Relaxed crystal structures

Hf8C2N3 (C2/m), relaxed in r2SCAN:
{"group": "C2/m", "cell": {"a": 10.569, "b": 6.463, "c": 5.547, "beta": 91.19}, "sites": [["Hf", "4i", 0.1171, 0, 0.6769], ["Hf", "4i", 0.3788, 0, 0.3396], ["Hf", "8j", 0.129, 0.2452, 0.1654], ["C", "4i", 0.2583, 0, 0.002], ["N", "2a", 0, 0, 0], ["N", "4h", 0, 0.248, 0.5]]}

Zr4CN3 (R-3m), relaxed in PBEsol:
{"group": "R-3m", "cell": {"a": 3.242, "c": 31.752}, "sites": [["Zr", "6c", 0, 0, 0.1257], ["Zr", "6c", 0, 0, 0.3748], ["C", "3a", 0, 0, 0], ["N", "3b", 0, 0, 0.5], ["N", "6c", 0, 0, 0.2486]]}

Hf5TaC4 (C2/m), relaxed in r2SCAN:
{"group": "C2/m", "cell": {"a": 13.999, "b": 3.261, "c": 6.519, "beta": 104.08}, "sites": [["Hf", "2a", 0, 0, 0], ["Hf", "4i", 0.3352, 0, 0.653], ["Hf", "4i", 0.3346, 0, 0.1784], ["Ta", "2c", 0, 0, 0.5], ["C", "4i", 0.1665, 0, 0.5864], ["C", "4i", 0.5022, 0, 0.7467]]}
